Relaxed surfaces of In3Ti3AuPd2Li2 (Imm2)

Miller indices refer to the conventional cell with roughly a = 4.4 Å, b = 13.3 Å, c = 6.2 Å. A slab's termination, or an adsorbate's site, needn't be the most stable one. Unless it was free, the lattice is the bulk crystal's, which may come from another functional.

A (011) slab (4 Au, 12 In, 8 Li, 8 Pd and 12 Ti atoms), relaxed in r2SCAN with the first 18 atoms held:
44
Lattice="7.7221 0 0 -2.5538 8.5065 0 0 0 26.2122" pbc="T T F"
Pd 0 0 11.229
Pd -1.276 4.253 11.229
In 2.587 0.777 11.569
In 1.311 5.03 11.569
Li 5.188 1.558 12.167
Li 3.911 5.811 12.167
Ti 0.068 2.339 12.557
Ti -1.209 6.592 12.557
Au 2.653 3.115 13.106
Au 1.376 7.368 13.106
In 5.236 3.89 13.659
In 3.96 8.144 13.659
Li 1.4 0.42 14.058
Li 0.123 4.674 14.058
Ti 4.01 1.204 14.676
Ti 2.733 5.457 14.676
Pd 6.594 1.98 15.009
Pd 5.317 6.233 15.009
Au -0.051 2.331 7.211
Li 5.235 3.434 7.682
Li 3.209 8.427 7.715
In 2.529 3.092 7.911
In 0.437 7.063 8.585
Ti 1.205 0.807 9.02
Ti 0.229 4.239 9.051
Pd 3.822 1.107 9.277
Pd 2.644 5.479 9.307
In 5.341 6.243 9.558
In 6.365 1.904 9.79
Ti 3.905 3.514 10.505
Ti 2.686 7.743 10.579
In 1.391 2.747 15.643
In 0.093 6.974 15.633
Ti 0.213 0.075 16.452
Ti 4.058 3.566 16.461
Ti 2.706 7.737 16.452
Ti -1.064 4.313 16.591
Pd 2.995 0.894 16.876
Pd 1.694 5.155 16.895
In 5.747 1.727 17.739
In 4.502 5.983 17.779
Li 1.323 2.5 18.519
Li -0.078 7.155 18.526
Au 0.224 0.074 18.909

A (011) slab (4 Au, 12 In, 8 Li, 8 Pd and 12 Ti atoms), relaxed in r2SCAN with the first 18 atoms held:
44
Lattice="7.7221 0 0 -2.5538 8.5065 0 0 0 26.2122" pbc="T T F"
Pd 0 0 11.229
Pd -1.276 4.253 11.229
In 2.587 0.777 11.569
In 1.311 5.03 11.569
Li 5.188 1.558 12.167
Li 3.911 5.811 12.167
Ti 0.068 2.339 12.557
Ti -1.209 6.592 12.557
Au 2.653 3.115 13.106
Au 1.376 7.368 13.106
In 5.236 3.89 13.659
In 3.96 8.144 13.659
Li 1.4 0.42 14.058
Li 0.123 4.674 14.058
Ti 4.01 1.204 14.676
Ti 2.733 5.457 14.676
Pd 6.594 1.98 15.009
Pd 5.317 6.233 15.009
Au -0.045 2.335 7.24
Li 5.249 3.532 7.704
Li 3.234 8.389 7.731
In 2.544 3.084 7.913
In 0.444 7.059 8.585
Ti 1.203 0.788 9.023
Ti 0.232 4.245 9.055
Pd 3.825 1.099 9.278
Pd 2.655 5.478 9.304
In 5.348 6.246 9.558
In 6.361 1.905 9.783
Ti 3.901 3.513 10.51
Ti 2.687 7.74 10.584
In 1.391 2.746 15.642
In 0.098 6.969 15.637
Ti 0.222 0.073 16.458
Ti 4.052 3.553 16.469
Ti 2.713 7.741 16.452
Ti -1.053 4.31 16.581
Pd 3.005 0.893 16.884
Pd 1.719 5.155 16.903
In 5.763 1.732 17.74
In 4.518 5.98 17.771
Li 1.322 2.497 18.519
Li -0.074 7.15 18.525
Au 0.244 0.072 18.914

A (110) slab (6 Au, 18 In, 12 Li, 12 Pd and 18 Ti atoms), relaxed in r2SCAN:
66
Lattice="6.3801 0 0 0 14.0649 0 0 0 27.3409" pbc="T T F"
Li 0.928 0.736 7.459
Li 4.613 8.288 7.611
In 2.034 6.52 8.105
Pd 1.704 9.166 8.249
Pd 4.951 2.036 8.341
In 3.346 11.212 8.408
In 0.122 4.23 8.526
Ti 3.174 4.046 8.832
Ti 6.316 11.223 8.794
Ti 4.795 13.443 9.213
Au 4.637 6.145 9.536
Au 1.549 13.192 9.498
In 3.077 1.377 10.128
In 6.323 8.326 10.059
Ti 3.188 8.426 10.095
Ti 0.091 1.381 10.157
Pd 1.603 3.503 10.849
Li 1.641 10.53 10.796
Pd 4.81 10.525 10.791
Li 4.849 3.514 10.875
Ti 0.113 5.629 11.533
Ti 3.355 12.631 11.538
In 3.009 5.633 11.661
In 6.289 12.631 11.657
Pd 4.795 0.776 12.223
Li 1.623 0.64 12.333
Li 4.789 7.683 12.27
Pd 1.551 7.848 12.263
In 0.087 2.836 12.99
Ti 3.127 2.836 12.967
In 3.261 9.871 12.959
Ti 6.311 9.856 12.962
Au 4.806 4.937 13.641
Au 1.616 11.954 13.7
In 0.071 7.02 14.382
Ti 3.121 7.035 14.379
In 3.277 14.054 14.351
Ti 6.317 14.055 14.374
Li 4.813 2.186 15.008
Pd 1.605 2.05 15.118
Pd 4.741 9.043 15.078
Li 1.599 9.208 15.071
In 3.099 4.26 15.684
In 6.199 11.257 15.68
Ti 0.165 4.26 15.803
Ti 3.303 11.262 15.808
Li 4.831 6.361 16.545
Li 1.659 13.377 16.466
Pd 4.793 13.388 16.492
Pd 1.62 6.366 16.55
Ti 3.281 1.445 17.184
In 6.267 1.449 17.213
Ti 6.378 8.464 17.246
In 3.133 8.565 17.282
Au 4.739 3.699 17.843
Au 1.447 10.746 17.805
Ti 1.605 3.448 18.128
Ti 3.126 5.668 18.547
Ti 6.364 12.845 18.509
In 3.312 12.66 18.815
In 0.156 5.679 18.933
Pd 1.761 0.79 19
Pd 4.894 7.725 19.092
In 5.224 10.371 19.236
Li 1.423 8.603 19.73
Li 4.118 2.09 19.882

A (110) slab (6 Au, 18 In, 12 Li, 12 Pd and 18 Ti atoms), relaxed in r2SCAN:
66
Lattice="6.3801 0 0 0 14.0649 0 0 0 27.3409" pbc="T T F"
Li 1.012 0.835 7.482
Li 4.62 8.277 7.607
In 2.036 6.513 8.096
Pd 1.696 9.154 8.245
Pd 4.955 2.038 8.338
In 3.333 11.205 8.413
In 0.132 4.227 8.529
Ti 3.177 4.035 8.833
Ti 6.309 11.206 8.785
Ti 4.812 13.425 9.201
Au 4.639 6.138 9.536
Au 1.527 13.194 9.489
In 3.078 1.364 10.121
In 6.318 8.324 10.061
Ti 3.186 8.419 10.093
Ti 0.082 1.395 10.17
Li 1.637 10.525 10.791
Pd 4.801 10.528 10.785
Pd 1.607 3.498 10.852
Li 4.84 3.52 10.88
Ti 0.112 5.626 11.534
Ti 3.34 12.636 11.525
In 3.008 5.633 11.664
In 6.278 12.63 11.658
Pd 4.792 0.778 12.225
Li 1.62 0.641 12.335
Li 4.788 7.683 12.271
Pd 1.548 7.849 12.263
In 0.086 2.839 12.992
Ti 3.126 2.834 12.967
In 3.26 9.872 12.957
Ti 6.309 9.855 12.96
Au 4.803 4.935 13.649
Au 1.613 11.956 13.691
In 3.276 14.051 14.349
In 0.07 7.019 14.384
Ti 3.119 7.036 14.381
Ti 6.316 14.056 14.374
Li 4.81 2.185 15.006
Pd 1.602 2.048 15.116
Pd 4.738 9.042 15.078
Li 1.598 9.208 15.07
In 3.088 4.261 15.683
In 6.198 11.258 15.677
Ti 0.15 4.255 15.816
Ti 3.302 11.265 15.807
Li 4.827 6.366 16.55
Li 1.65 13.371 16.461
Pd 4.797 13.393 16.488
Pd 1.611 6.362 16.556
Ti 3.272 1.431 17.171
In 6.269 1.462 17.22
Ti 6.376 8.472 17.247
In 3.128 8.567 17.28
Au 1.449 10.753 17.805
Au 4.717 3.697 17.852
Ti 1.622 3.466 18.14
Ti 6.367 12.856 18.508
Ti 3.119 5.685 18.556
In 3.322 12.664 18.812
In 0.143 5.686 18.928
Pd 1.765 0.788 19.003
Pd 4.886 7.737 19.096
In 5.226 10.378 19.244
Li 1.43 8.614 19.734
Li 4.202 1.991 19.858

A (011) slab (2 Au, 6 In, 4 Li, 4 Pd and 6 Ti atoms), relaxed in r2SCAN with the first 10 atoms held:
22
Lattice="4.4408 0 0 2.2204 7.396 0 0 0 25.6635" pbc="T T F"
Ti 2.22 4.704 10.661
Pd 0 0.001 11.229
In 4.441 2.701 11.569
Li 4.441 5.417 12.167
Ti 2.22 0.737 12.557
Au 2.22 3.436 13.106
In 2.22 6.134 13.659
Li 4.441 1.462 14.058
Ti 4.441 4.187 14.676
Pd 4.441 6.885 15.009
Au 2.221 0.614 7.481
Li 2.22 6.032 7.737
In 2.221 3.212 8.098
Ti 4.441 1.366 8.886
Pd 4.441 4.045 9.333
In 4.441 6.687 9.81
In 2.221 2.097 15.63
Ti 2.221 4.836 16.478
Ti 4.441 0.224 16.582
Pd 4.441 3.104 16.905
In 4.441 6.025 17.72
Li 2.221 2.079 18.433

A (010) slab (4 Au, 12 In, 8 Li, 8 Pd and 12 Ti atoms), relaxed in r2SCAN:
44
Lattice="4.4408 0 0 0 12.7601 0 0 0 25.9532" pbc="T T F"
Li 4.44 1.358 5.958
In 2.22 2.912 7.035
Li 4.44 7.876 7.185
Pd 4.44 11.5 7.438
In 2.22 9.975 7.468
Ti 2.22 0.061 7.609
Pd 4.44 4.556 7.654
Ti 2.22 4.886 9.127
Au 2.22 8.107 9.538
Ti 4.44 9.809 9.461
Ti 4.44 3.162 9.619
In 4.44 6.519 9.605
In 4.44 0.03 9.706
Au 2.22 1.706 9.725
Ti 2.22 0.008 11.842
Pd 4.44 4.9 11.816
Ti 2.22 6.433 11.768
Li 4.44 8.138 11.779
In 2.22 9.732 11.758
Li 4.44 1.683 11.914
In 2.22 3.357 11.916
Pd 4.44 11.26 11.941
Pd 2.22 8.069 13.944
In 4.44 6.55 14.042
Li 2.22 11.205 14.023
In 4.44 0.16 14.096
Pd 2.22 1.72 14.136
Li 2.22 4.98 14.119
Ti 4.44 9.573 14.061
Ti 4.44 3.239 14.167
In 2.22 9.577 16.212
Au 4.44 11.245 16.242
In 2.22 3.361 16.329
Au 4.44 4.958 16.31
Ti 2.22 12.717 16.343
Ti 2.22 6.624 16.416
Ti 4.44 1.709 16.786
Pd 2.22 1.39 18.272
Ti 4.44 9.622 18.34
In 4.44 6.784 18.412
Pd 2.22 8.291 18.482
Li 2.22 4.753 18.746
In 4.44 12.495 18.894
Li 2.22 10.937 19.975

A (010) slab (4 Au, 12 In, 8 Li, 8 Pd and 12 Ti atoms), relaxed in r2SCAN:
44
Lattice="4.4408 0 0 0 12.7601 0 0 0 25.9532" pbc="T T F"
Li 4.44 1.394 5.992
In 2.22 2.912 7.07
Li 4.44 7.939 7.184
Pd 4.44 11.486 7.443
In 2.22 9.969 7.47
Ti 2.22 0.057 7.621
Pd 4.44 4.55 7.612
Ti 2.22 4.858 9.213
Au 2.22 8.102 9.539
Ti 4.44 9.807 9.473
Ti 4.44 3.183 9.59
In 4.44 6.512 9.574
In 4.44 0.029 9.708
Au 2.22 1.702 9.729
Ti 2.22 0.004 11.838
Pd 4.44 4.904 11.801
Ti 2.22 6.425 11.777
Li 4.44 8.119 11.772
In 2.22 9.722 11.763
Li 4.44 1.69 11.896
In 2.22 3.351 11.928
Pd 4.44 11.249 11.938
Pd 2.22 8.06 13.949
In 4.44 6.539 14.042
Li 2.22 11.207 14.03
In 4.44 0.156 14.079
Pd 2.22 1.725 14.147
Li 2.22 4.967 14.135
Ti 4.44 9.565 14.061
Ti 4.44 3.236 14.166
In 2.22 9.578 16.209
Au 4.44 11.243 16.231
Au 4.44 4.953 16.315
In 2.22 3.354 16.357
Ti 2.22 6.624 16.412
Ti 2.22 12.737 16.358
Ti 4.44 1.685 16.714
Pd 2.22 1.381 18.309
Ti 4.44 9.621 18.326
In 4.44 6.78 18.416
Pd 2.22 8.283 18.479
Li 2.22 4.797 18.747
In 4.44 12.495 18.86
Li 2.22 10.976 19.938

A (100) slab (10 Au, 30 In, 20 Li, 20 Pd and 30 Ti atoms), relaxed in r2SCAN:
110
Lattice="12.7601 0 0 0 13.3454 0 0 0 23.5816" pbc="T T F"
Li 1.436 2.286 6.123
Li 1.436 11.04 6.123
Li 8.009 1.917 6.995
Li 8.009 11.409 6.995
In 6.414 4.408 7.123
In 0.184 4.636 7.086
In 0.184 8.69 7.086
In 6.414 8.918 7.123
In 0.179 13.336 7.107
Pd 4.584 2.319 7.43
Pd 11.342 2.377 7.448
Ti 3.131 4.47 7.427
Ti 9.49 4.578 7.427
Ti 9.49 8.748 7.427
Ti 3.131 8.856 7.427
Pd 11.342 10.949 7.448
Pd 4.584 11.007 7.43
Au 4.76 6.663 7.483
In 5.94 13.336 7.49
Au 11.102 6.663 7.573
Ti 3.122 13.336 7.572
Ti 11.122 13.336 9.255
Ti 6.286 2.198 9.413
Ti 0.051 2.258 9.393
In 9.528 2.295 9.443
In 9.528 11.031 9.443
Ti 0.051 11.068 9.393
Ti 6.286 11.128 9.413
Pd 1.621 4.422 9.544
Pd 7.922 4.41 9.491
Li 4.826 4.467 9.53
Li 11.251 4.501 9.492
Ti 6.496 6.663 9.48
Li 11.251 8.825 9.492
Pd 1.621 8.904 9.544
Li 4.826 8.859 9.53
Pd 7.922 8.916 9.491
Au 7.978 13.336 9.464
In 3.171 2.203 9.631
Ti 0.187 6.663 9.562
In 3.08 6.663 9.627
In 3.171 11.123 9.631
In 9.4 6.663 9.682
Au 1.491 13.336 9.691
In 6.2 13.336 11.603
Li 7.898 2.172 11.695
Pd 11.133 2.265 11.65
Ti 9.503 4.45 11.736
Au 4.813 6.663 11.748
Ti 9.503 8.876 11.736
Pd 11.133 11.061 11.65
Li 7.898 11.154 11.695
Ti 9.662 13.336 11.692
Li 1.518 2.172 11.813
In 0.045 4.442 11.756
In 6.425 4.442 11.751
Ti 3.123 4.45 11.772
Au 11.194 6.663 11.76
In 0.045 8.884 11.756
Ti 3.123 8.876 11.772
In 6.425 8.884 11.751
Li 1.518 11.154 11.813
Ti 3.282 13.336 11.816
Pd 4.753 2.265 11.857
Pd 4.753 11.061 11.857
In 12.58 13.336 11.904
In 3.02 6.663 13.825
Au 7.871 13.336 13.816
In 9.551 2.203 13.877
Ti 6.567 6.663 13.946
In 9.461 6.663 13.881
In 9.551 11.123 13.877
Pd 1.542 4.41 14.017
Pd 8.001 4.422 13.963
Li 4.871 4.501 14.015
Li 11.206 4.467 13.977
Ti 0.116 6.663 14.027
Li 4.871 8.825 14.015
Pd 1.542 8.916 14.017
Pd 8.001 8.904 13.963
Li 11.206 8.859 13.977
Au 1.598 13.336 14.043
Ti 12.666 2.198 14.094
In 3.148 2.295 14.064
Ti 6.431 2.258 14.114
In 3.148 11.031 14.064
Ti 6.431 11.068 14.114
Ti 12.666 11.128 14.094
Ti 4.742 13.336 14.252
Au 4.722 6.663 15.934
Ti 9.502 13.336 15.935
Au 11.14 6.663 16.024
In 12.32 13.336 16.017
Pd 10.964 2.319 16.077
Pd 4.962 2.377 16.06
Ti 9.511 4.47 16.08
Ti 3.109 4.578 16.08
Ti 3.109 8.748 16.08
Ti 9.511 8.856 16.08
Pd 4.962 10.949 16.06
Pd 10.964 11.007 16.077
In 0.034 4.408 16.384
In 6.564 4.636 16.421
In 6.564 8.69 16.421
In 0.034 8.918 16.384
In 6.559 13.336 16.4
Li 1.629 1.917 16.512
Li 1.629 11.409 16.512
Li 7.816 2.286 17.384
Li 7.816 11.04 17.384
